Relaxed point defects in Sr7Au5 (C2/m)

Each is one defect in a periodic cell, named by the atoms that it adds and removes. Nearby atoms may have rearranged, and its site needn't be the most stable one. Unless it was free, the lattice is the bulk crystal's, which may come from another functional.

One Sr vacancy (Au30Sr41), relaxed in r2SCAN:
71
Lattice="7.5495 -6.4208 -0.0877 7.5495 6.4208 -0.0877 12.0641 0 24.9571" pbc="T T T"
Au 8.938 -4.161 0.141
Au 8.938 4.161 0.141
Au 9.048 0 0.171
Sr 10.99 -2.114 1.528
Sr 10.99 2.114 1.528
Sr 6.992 -2.077 1.723
Sr 14.842 0 1.713
Sr 6.992 2.077 1.723
Sr 9.443 0 5.049
Sr 9.465 -4.242 5.054
Sr 9.465 4.242 5.054
Sr 13.091 -2.123 5.295
Sr 5.508 0 5.347
Sr 13.091 2.123 5.295
Au 15.101 0 6.501
Au 7.512 -2.126 6.619
Au 7.512 2.126 6.619
Au 18.034 0 7.123
Au 10.479 -2.13 7.251
Au 10.479 2.13 7.251
Sr 12.527 -4.287 8.651
Sr 12.54 0 8.667
Sr 12.527 4.287 8.651
Sr 16.08 -2.14 8.785
Sr 16.08 2.14 8.785
Sr 8.529 0 8.884
Au 18.135 0 10.154
Au 10.589 -2.141 10.256
Au 10.589 2.141 10.256
Au 13.521 -2.144 10.92
Au 13.521 2.144 10.92
Au 5.966 0 11.009
Sr 15.588 -4.282 12.281
Sr 15.589 0 12.277
Sr 15.588 4.282 12.281
Sr 11.576 -4.283 12.519
Sr 11.574 0 12.524
Sr 11.576 4.283 12.519
Au 21.193 0 13.795
Au 13.644 -2.14 13.877
Au 13.644 2.14 13.877
Au 16.58 -2.135 14.551
Au 9.03 0 14.634
Au 16.58 2.135 14.551
Sr 18.641 0 15.94
Sr 11.089 -2.144 16.014
Sr 11.089 2.144 16.014
Sr 14.633 -4.273 16.135
Sr 14.631 0 16.137
Sr 14.633 4.273 16.135
Au 16.691 -2.129 17.561
Au 9.144 0 17.629
Au 16.691 2.129 17.561
Au 19.633 -2.15 18.216
Au 19.633 2.15 18.216
Au 12.078 0 18.284
Sr 21.643 0 19.381
Sr 14.095 -2.127 19.509
Sr 14.095 2.127 19.509
Sr 17.676 -4.282 19.754
Sr 17.697 0 19.803
Sr 17.676 4.282 19.754
Sr 20.124 -2.183 22.858
Sr 20.124 2.183 22.858
Sr 12.505 0 23.025
Sr 23.7 0 23.202
Sr 16.135 -2.07 23.439
Sr 16.135 2.07 23.439
Au 18.348 0 24.237
Au 18.099 -4.294 24.601
Au 18.099 4.294 24.601

One Au vacancy (Au29Sr42), relaxed in r2SCAN:
71
Lattice="7.5495 -6.4208 -0.0877 7.5495 6.4208 -0.0877 12.0641 0 24.9571" pbc="T T T"
Au 9.033 -4.284 0.212
Au 9.032 0 0.218
Au 9.033 4.284 0.212
Sr 11.015 -2.141 1.494
Sr 11.015 2.141 1.494
Sr 3.469 0 1.591
Sr 14.635 0 1.727
Sr 7.08 -2.142 1.816
Sr 7.08 2.142 1.816
Sr 9.484 -4.283 5.054
Sr 9.475 0 5.052
Sr 9.484 4.283 5.054
Sr 13.088 -2.143 5.286
Sr 13.088 2.143 5.286
Sr 5.537 0 5.391
Au 15.088 0 6.512
Au 7.535 -2.146 6.61
Au 7.535 2.146 6.61
Au 10.487 -2.138 7.241
Au 18.036 0 7.167
Au 10.487 2.138 7.241
Sr 12.542 0 8.642
Sr 12.535 -4.273 8.66
Sr 12.535 4.273 8.66
Sr 16.085 -2.138 8.788
Sr 16.085 2.138 8.788
Sr 8.527 0 8.875
Au 10.575 -2.123 10.249
Au 18.146 0 10.165
Au 10.575 2.123 10.249
Au 13.544 -2.139 10.904
Au 13.544 2.139 10.904
Au 5.971 0 11.01
Sr 15.557 -4.265 12.251
Sr 15.61 0 12.289
Sr 15.557 4.265 12.251
Sr 11.661 0 12.448
Sr 11.565 -4.244 12.512
Sr 11.565 4.244 12.512
Au 21.143 0 13.756
Au 13.634 -2.136 13.885
Au 13.634 2.136 13.885
Au 16.566 -2.195 14.542
Au 16.566 2.195 14.542
Sr 18.608 0 15.902
Sr 11.1 -2.162 16.029
Sr 11.1 2.162 16.029
Sr 14.624 -4.33 16.121
Sr 14.617 0 16.12
Sr 14.624 4.33 16.121
Au 16.664 -2.149 17.526
Au 16.664 2.149 17.526
Au 9.148 0 17.673
Au 19.631 -2.129 18.168
Au 19.631 2.129 18.168
Au 12.063 0 18.261
Sr 21.623 0 19.415
Sr 14.075 -2.149 19.475
Sr 14.075 2.149 19.475
Sr 17.686 -4.26 19.733
Sr 17.674 0 19.718
Sr 17.686 4.26 19.733
Sr 20.085 -2.136 22.972
Sr 20.085 2.136 22.972
Sr 12.539 0 23.055
Sr 23.703 0 23.192
Sr 16.151 -2.139 23.283
Sr 16.151 2.139 23.283
Au 18.134 -4.282 24.567
Au 18.132 0 24.573
Au 18.134 4.282 24.567
